Relaxed surfaces of LaTe3 (Cmcm)

Miller indices refer to the conventional cell with roughly a = 4.4 Å, b = 27.2 Å, c = 4.4 Å. A slab's termination, or an adsorbate's site, needn't be the most stable one. Unless it was free, the lattice is the bulk crystal's, which may come from another functional.

A (010) slab (2 La and 6 Te atoms), relaxed in RPBE:
8
Lattice="4.4265 0 0 0 4.4096 0 0 0 25.1007" pbc="T T F"
Te 1.107 0 7.664
Te 3.32 2.205 7.663
La 3.32 0 10.334
Te 1.107 2.205 11.315
Te 3.32 0 13.786
La 1.107 2.205 14.766
Te 1.107 0 17.438
Te 3.32 2.205 17.437

A (010) slab with O added as an adsorbate (4 La, 1 O and 12 Te atoms), relaxed in RPBE with the first 10 atoms held:
17
Lattice="4.4265 4.4096 0 -4.4265 4.4096 0 0 0 25.1007" pbc="T T F"
Te -1.107 2.205 6.413
Te -3.32 4.41 6.414
Te 1.107 4.41 6.414
Te -1.107 6.614 6.413
La -1.107 4.41 9.084
La 3.32 4.41 9.084
Te 1.107 2.205 10.065
Te 1.107 6.614 10.065
Te -1.107 4.41 12.536
Te 3.32 4.41 12.536
La 1.191 2.205 13.608
La 1.022 6.614 13.608
O -1.107 6.614 14.842
Te -1.107 2.205 16.355
Te -3.32 4.41 16.648
Te 1.107 4.41 16.648
Te -1.107 6.614 16.79

A (010) slab (4 La and 12 Te atoms), relaxed in RPBE with the first 10 atoms held:
16
Lattice="4.4265 4.4096 0 -4.4265 4.4096 0 0 0 25.1007" pbc="T T F"
Te -1.107 2.205 6.413
Te -3.32 4.41 6.414
Te 1.107 4.41 6.414
Te -1.107 6.614 6.413
La -1.107 4.41 9.084
La 3.32 4.41 9.084
Te 1.107 2.205 10.065
Te 1.107 6.614 10.065
Te -1.107 4.41 12.536
Te 3.32 4.41 12.536
La 1.106 2.205 13.512
La 1.108 6.614 13.512
Te -1.107 2.205 16.198
Te -3.32 4.41 16.2
Te 1.107 4.41 16.2
Te -1.107 6.614 16.199
